Relaxed structures: Fm-3m LaTe(100) on Fm-3m MgO(100)

2 cells of LaTe(100) on 5 of MgO(100), with [010] along [01-3]; the film is strained by +2.3% and +2.3% in the plane and −0.4% along its normal. The learned potential PET-MAD placed the film on the substrate, for up to three pairs of terminations. DFT then relaxed up to 6 Å on each side of the interface, with the rest of the substrate held and the rest of the film rigid, and the same atoms of each slab alone.

The interface (8 La, 45 Mg, 45 O and 8 Te atoms), relaxed in r2SCAN+rVV10:
106
Lattice="2.9591 5.9181 0 -5.9181 2.9591 0 0 0 43.2" pbc="T T F"
O -1.482 1.479 6.748
O -4.441 4.438 6.748
O -1.482 4.438 6.748
O 1.477 4.438 6.748
O -1.482 7.397 6.748
Mg -2.962 2.959 6.764
Mg -0.003 2.959 6.764
Mg -2.962 5.918 6.764
Mg -0.003 5.918 6.764
Mg 2.956 5.918 6.764
Mg -1.482 1.479 8.852
O -2.962 2.958 8.871
O -0.003 2.959 8.871
Mg -4.441 4.439 8.852
Mg -1.482 4.439 8.852
Mg 1.477 4.439 8.852
O -2.962 5.918 8.871
O -0.003 5.918 8.871
O 2.956 5.918 8.871
Mg -1.482 7.397 8.852
Mg -2.961 2.959 10.947
Mg -0.002 2.959 10.947
Mg -2.961 5.918 10.947
Mg -0.002 5.918 10.947
Mg 2.957 5.918 10.947
O -1.481 1.479 10.964
O -4.44 4.438 10.964
O -1.481 4.438 10.964
O 1.478 4.438 10.964
O -1.481 7.397 10.964
O 0 0 13.047
Mg -1.48 1.48 13.047
O -2.959 2.959 13.047
O 0 2.959 13.047
Mg -4.439 4.439 13.047
Mg -1.48 4.439 13.047
Mg 1.48 4.439 13.047
O -2.959 5.918 13.047
O 0 5.918 13.047
Mg -1.48 7.398 13.047
Mg 0 0 15.139
O -1.48 1.48 15.139
Mg -2.959 2.959 15.139
Mg 0 2.959 15.139
O -4.439 4.439 15.139
O -1.48 4.439 15.139
O 1.48 4.439 15.139
Mg -2.959 5.918 15.139
Mg 0 5.918 15.139
O -1.48 7.398 15.139
O 0 0 17.232
Mg -1.48 1.48 17.232
O -2.959 2.959 17.232
O 0 2.959 17.232
Mg -4.439 4.439 17.232
Mg -1.48 4.439 17.232
Mg 1.48 4.439 17.232
O -2.959 5.918 17.232
O 0 5.918 17.232
Mg -1.48 7.398 17.232
Mg 0.001 0.002 19.331
O -1.48 1.48 19.332
Mg -2.954 2.962 19.337
Mg -0.003 2.958 19.336
O -4.438 4.438 19.336
O -1.475 4.437 19.335
O 1.477 4.437 19.332
Mg -2.957 5.915 19.331
Mg 0 5.918 19.332
O -1.475 7.402 19.332
O -0.003 0.018 21.418
Mg -1.475 1.483 21.435
Mg -4.438 4.437 21.444
Mg 1.471 4.442 21.421
O -2.955 5.907 21.4
O 0.009 5.923 21.441
Mg -1.465 7.397 21.424
O -2.933 2.95 21.464
O -0.025 2.956 21.463
Mg -1.48 4.432 21.457
Mg -2.988 5.945 23.446
O -4.436 4.446 23.517
O 1.493 4.46 23.453
O -1.479 7.37 23.465
Mg -2.919 8.843 23.491
Mg -2.986 2.954 23.626
Mg 0.034 2.981 23.615
Mg -0.001 5.909 23.557
O -1.515 4.465 23.661
O -1.438 1.447 23.808
Te -3.994 2.411 26.604
Te 0.78 3.814 26.6
La -1.043 1.079 26.706
La -2.168 5.148 26.818
La -3.705 2.403 29.83
La 0.487 3.837 29.826
Te -0.816 0.802 29.901
Te -2.402 5.439 29.94
Te -3.824 2.381 33.035
Te 0.614 3.86 33.035
La -0.864 0.899 33.167
La -2.343 5.337 33.167
La -3.815 2.368 36.095
La 0.624 3.847 36.095
Te -0.854 0.889 36.472
Te -2.334 5.327 36.472

The strained slab of Fm-3m LaTe(100) alone (8 La and 8 Te atoms), relaxed in r2SCAN+rVV10:
16
Lattice="2.9591 5.9181 0 -5.9181 2.9591 0 0 0 23.04" pbc="T T F"
Te -3.756 2.394 6.512
Te 0.651 3.82 6.512
La -0.83 0.845 6.902
La -2.275 5.369 6.902
La -3.813 2.32 9.823
La 0.692 3.907 9.823
Te -0.799 0.949 9.993
Te -2.322 5.278 9.993
Te -3.787 2.38 13.061
Te 0.652 3.86 13.061
La -0.826 0.898 13.192
La -2.306 5.337 13.192
La -3.777 2.367 16.12
La 0.661 3.847 16.12
Te -0.817 0.888 16.497
Te -2.296 5.327 16.497
